Relaxed crystal structures

Na2H4TeO6 (Fdd2), relaxed in r2SCAN+rVV10:
{"group": "Fdd2", "cell": {"a": 6.171, "b": 18.321, "c": 9.045}, "sites": [["Na", "16b", 0.0474, 0.0943, 0], ["H", "16b", 0.0361, 0.2426, -0.0403], ["H", "16b", 0.127, 0.3805, 0.7733], ["Te", "8a", 0, 0, 0.4695], ["O", "16b", 0.064, 0.3363, 0.7205], ["O", "16b", 0.0537, 0.2069, 0.5873], ["O", "16b", 0.0778, 0.2057, 0.8808]]}

H2TeO4 (P21), relaxed in r2SCAN+rVV10:
{"group": "P2_1", "cell": {"a": 5.706, "b": 4.856, "c": 5.26, "beta": 117.29}, "sites": [["Te", "2a", 0.0026, 0, 0.2505], ["O", "2a", 0.8966, 0.3206, 0.3878], ["O", "2a", 0.1101, 0.6815, 0.114], ["O", "2a", 0.361, 0.108, 0.3905], ["O", "2a", 0.6494, 0.8654, 0.1084], ["H", "2a", 0.4038, 0.2882, 0.4846], ["H", "2a", 0.5264, 0.0215, 0.0354]]}

AlH3TeO6 (P63), relaxed in r2SCAN+rVV10:
{"group": "P6_3", "cell": {"a": 5.128, "c": 9.21}, "sites": [["Te", "2b", "1/3", "2/3", 0], ["Al", "2b", "2/3", "1/3", 0.0045], ["O", "6c", 0.3772, 0.0026, 0.1225], ["O", "6c", 0.619, 0.0056, 0.8957], ["H", "6c", 0.3653, -0.0089, 0.2341]]}

CoH3TeO6 (P63), relaxed in r2SCAN+rVV10:
{"group": "P6_3", "cell": {"a": 5.07, "c": 9.137}, "sites": [["Te", "2b", "1/3", "2/3", 0], ["Co", "2b", "2/3", "1/3", 0.0094], ["O", "6c", 0.3568, 0.0019, 0.1208], ["O", "6c", 0.6299, 0.0097, 0.8946], ["H", "6c", 0.3661, -0.0073, 0.2338]]}

NaH5TeO6 (P1), relaxed in r2SCAN+rVV10:
{"group": "P1", "cell": {"a": 5.593, "b": 5.954, "c": 5.438, "alpha": 56.9, "beta": 53.86, "gamma": 55.69}, "sites": [["Te", "1a", 0, 0, 0], ["Na", "1a", 0.4742, 0.5147, 0.547], ["O", "1a", 0.4016, 0.8058, 0.044], ["O", "1a", 0.041, 0.3836, 0.7698], ["O", "1a", 0.7923, 0.0882, 0.39], ["O", "1a", 0.5765, 0.1778, 1.0116], ["O", "1a", 0.9447, 0.6343, 0.2338], ["O", "1a", 0.1781, 0.9634, 0.6051], ["H", "1a", 0.48, 0.9504, -0.0217], ["H", "1a", 0.8474, 0.5129, 0.8872], ["H", "1a", 0.951, 0.0313, 0.4667], ["H", "1a", 0.4215, 0.136, 0.2403], ["H", "1a", 1.0045, 0.5336, 0.4172]]}

LiH5TeO6 (P1), relaxed in r2SCAN+rVV10:
{"group": "P1", "cell": {"a": 5.205, "b": 5.339, "c": 4.576, "alpha": 94.23, "beta": 83.65, "gamma": 123.04}, "sites": [["Te", "1a", 0, 0, 0], ["Li", "1a", 0.3139, 0.6051, 0.5491], ["O", "1a", 0.2936, -0.0056, 0.2247], ["O", "1a", -0.014, 0.2936, 0.2712], ["O", "1a", 0.6787, 0.6893, 0.2648], ["O", "1a", 0.6663, -0.0323, 0.8067], ["O", "1a", -0.0357, 0.6646, 0.7556], ["O", "1a", 0.3025, 0.2697, 0.7362], ["H", "1a", 0.3161, 0.1136, 0.4116], ["H", "1a", 0.8444, 0.1789, 0.4392], ["H", "1a", 0.7899, 0.6486, 0.3933], ["H", "1a", 0.5413, -0.0004, 0.9676], ["H", "1a", -0.2375, 0.4899, 0.8183]]}

LiH5TeO6 (P1), relaxed in r2SCAN+rVV10:
{"group": "P1", "cell": {"a": 5.19, "b": 4.794, "c": 4.924, "alpha": 91.55, "beta": 81.38, "gamma": 115.68}, "sites": [["Te", "1a", 0, 0, 0], ["Li", "1a", 0.2752, 0.6478, 0.4155], ["O", "1a", 0.2759, -0.0592, 0.1527], ["O", "1a", -0.0507, 0.2692, 0.2919], ["O", "1a", 0.6561, 0.652, 0.2], ["O", "1a", 0.7334, 0.0897, 0.8247], ["O", "1a", -0.004, 0.7251, 0.7019], ["O", "1a", 0.2911, 0.3506, 0.7715], ["H", "1a", 0.4369, 0.4692, 0.8862], ["H", "1a", 0.8521, 0.1462, 0.4653], ["H", "1a", 0.7173, 0.5034, 0.2677], ["H", "1a", 0.5356, 0.0237, 0.9556], ["H", "1a", -0.1059, 0.5094, 0.7761]]}

MgH4TeO6 (P1), relaxed in r2SCAN+rVV10:
{"group": "P1", "cell": {"a": 5.22, "b": 5.487, "c": 5.345, "alpha": 58.13, "beta": 56.36, "gamma": 55.27}, "sites": [["Te", "1a", 0, 0, 0], ["Mg", "1a", 0.5064, 0.4965, 0.5313], ["O", "1a", 0.4162, 0.7863, 0.0849], ["O", "1a", 0.0889, 0.3819, 0.7757], ["O", "1a", 0.7896, 0.1014, 0.3916], ["O", "1a", 0.5857, 0.2174, 0.9561], ["O", "1a", 0.9338, 0.6065, 0.2599], ["O", "1a", 0.222, 0.8944, 0.6336], ["H", "1a", 0.4784, 0.9579, 0.0311], ["H", "1a", -0.1303, 0.5521, 0.8238], ["H", "1a", 0.9673, 0.0078, 0.4785], ["H", "1a", 1.1548, 0.4362, 0.2063]]}

LiH5TeO6 (P1), relaxed in r2SCAN+rVV10:
{"group": "P1", "cell": {"a": 5.113, "b": 5.23, "c": 5.14, "alpha": 99.36, "beta": 66.79, "gamma": 115.25}, "sites": [["Te", "1a", 0, 0, 0], ["Li", "1a", 0.3326, 0.6308, 0.0056], ["O", "1a", 0.195, 0.2944, 0.2216], ["O", "1a", 0.5778, -0.0461, 0.2102], ["O", "1a", 0.9489, 0.7019, 0.2165], ["O", "1a", 0.4047, -0.026, 0.7661], ["O", "1a", 0.8285, 0.6847, 0.7665], ["O", "1a", 0.0586, 0.2674, 0.7642], ["H", "1a", 0.1526, 0.2547, 0.4229], ["H", "1a", 0.5219, -0.0311, 0.4185], ["H", "1a", 0.8989, 0.7282, 0.4226], ["H", "1a", 0.5669, 0.1108, 0.8322], ["H", "1a", 0.8892, 0.5331, 0.779]]}

LiH5TeO6 (P1), relaxed in r2SCAN+rVV10:
{"group": "P1", "cell": {"a": 5.14, "b": 5.2, "c": 5.249, "alpha": 109.93, "beta": 99.34, "gamma": 115.07}, "sites": [["Te", "1a", 0, 0, 0], ["Li", "1a", 0.343, 0.6427, 0.0056], ["O", "1a", 0.3762, 0.4087, 0.214], ["O", "1a", 0.7652, 0.0781, 0.233], ["O", "1a", 0.1638, 0.8529, 0.242], ["O", "1a", 0.201, 0.8343, 0.7555], ["O", "1a", 0.6413, 0.56, 0.7683], ["O", "1a", 0.8687, 0.1507, 0.7662], ["H", "1a", 0.4779, 0.4533, 0.4138], ["H", "1a", 0.8297, 0.0959, 0.4321], ["H", "1a", 0.062, 0.7933, 0.371], ["H", "1a", 0.4077, 0.0025, 0.7959], ["H", "1a", 0.7146, 0.4141, 0.7759]]}

LiH5TeO6 (P1), relaxed in r2SCAN+rVV10:
{"group": "P1", "cell": {"a": 5.442, "b": 5.88, "c": 5.72, "alpha": 54.51, "beta": 53.91, "gamma": 49.96}, "sites": [["Te", "1a", 0, 0, 0], ["Li", "1a", 0.5059, 0.4476, 0.483], ["O", "1a", 0.4196, 0.7863, 0.0777], ["O", "1a", 0.0407, 0.3947, 0.7533], ["O", "1a", 0.7142, 0.0976, 0.3555], ["O", "1a", 0.6055, 0.1997, 0.8879], ["O", "1a", 1.0049, 0.592, 0.1993], ["O", "1a", 0.2689, 0.9002, 0.6305], ["H", "1a", 0.4815, 0.9463, 0.0136], ["H", "1a", -0.1699, 0.5539, 0.851], ["H", "1a", 0.4508, 0.9707, 0.5176], ["H", "1a", 0.3981, 0.3353, 1.0151], ["H", "1a", 1.0065, 0.5124, 0.4056]]}

LiH5TeO6 (P1), relaxed in r2SCAN:
{"group": "P1", "cell": {"a": 5.277, "b": 5.48, "c": 4.629, "alpha": 95.74, "beta": 82.06, "gamma": 124.04}, "sites": [["Te", "1a", 0, 0, 0], ["Li", "1a", 0.3138, 0.5948, 0.5629], ["O", "1a", 0.2921, 0.0013, 0.2157], ["O", "1a", -0.0149, 0.2868, 0.2777], ["O", "1a", 0.6787, 0.6924, 0.2654], ["O", "1a", 0.6675, -0.0396, 0.8152], ["O", "1a", -0.0344, 0.6698, 0.7539], ["O", "1a", 0.3018, 0.2675, 0.7367], ["H", "1a", 0.3113, 0.1127, 0.4054], ["H", "1a", 0.8443, 0.1718, 0.4441], ["H", "1a", 0.7902, 0.6495, 0.3808], ["H", "1a", 0.5434, -0.0031, 0.9738], ["H", "1a", -0.2412, 0.4988, 0.8088]]}

LiH5TeO6 (P1), relaxed in r2SCAN:
{"group": "P1", "cell": {"a": 5.442, "b": 5.693, "c": 5.376, "alpha": 58.99, "beta": 57.63, "gamma": 52.87}, "sites": [["Te", "1a", 0, 0, 0], ["Li", "1a", 0.4365, 0.5095, 0.5465], ["O", "1a", 0.4076, 0.7942, 0.0798], ["O", "1a", 0.0337, 0.3918, 0.7794], ["O", "1a", 0.7716, 0.1227, 0.3731], ["O", "1a", 0.5714, 0.2155, 0.9534], ["O", "1a", 0.9701, 0.6159, 0.2371], ["O", "1a", 0.1834, 0.906, 0.6418], ["H", "1a", 0.4615, 0.9525, 0.0364], ["H", "1a", 0.8379, 0.537, 0.8952], ["H", "1a", 0.9347, 0.0399, 0.4704], ["H", "1a", 0.383, 0.3248, 0.1064], ["H", "1a", 0.9643, 0.5527, 0.4492]]}

LiH5TeO6 (Pc), relaxed in r2SCAN+rVV10:
{"group": "Pn", "cell": {"a": 5.278, "b": 5.262, "c": 7.684, "beta": 89.62}, "sites": [["Te", "2a", 0, 0.76, 0], ["Li", "2a", -0.0291, 0.7606, 0.4943], ["O", "2a", 0.1134, 0.7972, 0.2409], ["O", "2a", 0.8557, 0.7264, 0.7661], ["O", "2a", 0.6731, 0.9062, 0.0743], ["O", "2a", 0.3145, 0.5852, 0.9472], ["O", "2a", 0.1316, 0.0705, 0.9308], ["O", "2a", 0.8545, 0.4368, 0.0531], ["H", "2a", 0.967, 0.2963, 0.0057], ["H", "2a", 0.665, 0.9083, 0.2042], ["H", "2a", 0.4483, 0.7035, 0.986], ["H", "2a", 0.1983, 0.9633, 0.2462], ["H", "2a", 0.2604, 0.4326, 0.2623]]}

LiH5TeO6 (P21), relaxed in r2SCAN+rVV10:
{"group": "P2_1", "cell": {"a": 5.28, "b": 5.275, "c": 7.701, "beta": 90.37}, "sites": [["Te", "2a", 0.7432, 0, 0.7566], ["Li", "2a", 0.7548, 0.0021, 0.254], ["O", "2a", 0.8717, 0.0398, 0.995], ["O", "2a", 0.6048, 0.9793, 0.5208], ["O", "2a", 0.4267, 0.171, 0.8249], ["O", "2a", 0.0609, 0.8477, 0.6905], ["O", "2a", 0.8902, 0.3229, 0.7043], ["O", "2a", 0.6084, 0.6877, 0.8143], ["H", "2a", 0.4166, 0.1681, 0.9541], ["H", "2a", 0.7749, 0.4639, 0.7469], ["H", "2a", 0.1934, 0.9706, 0.7228], ["H", "2a", 0.9578, 0.2038, 0.9994], ["H", "2a", 0.5267, 0.1446, 0.4965]]}
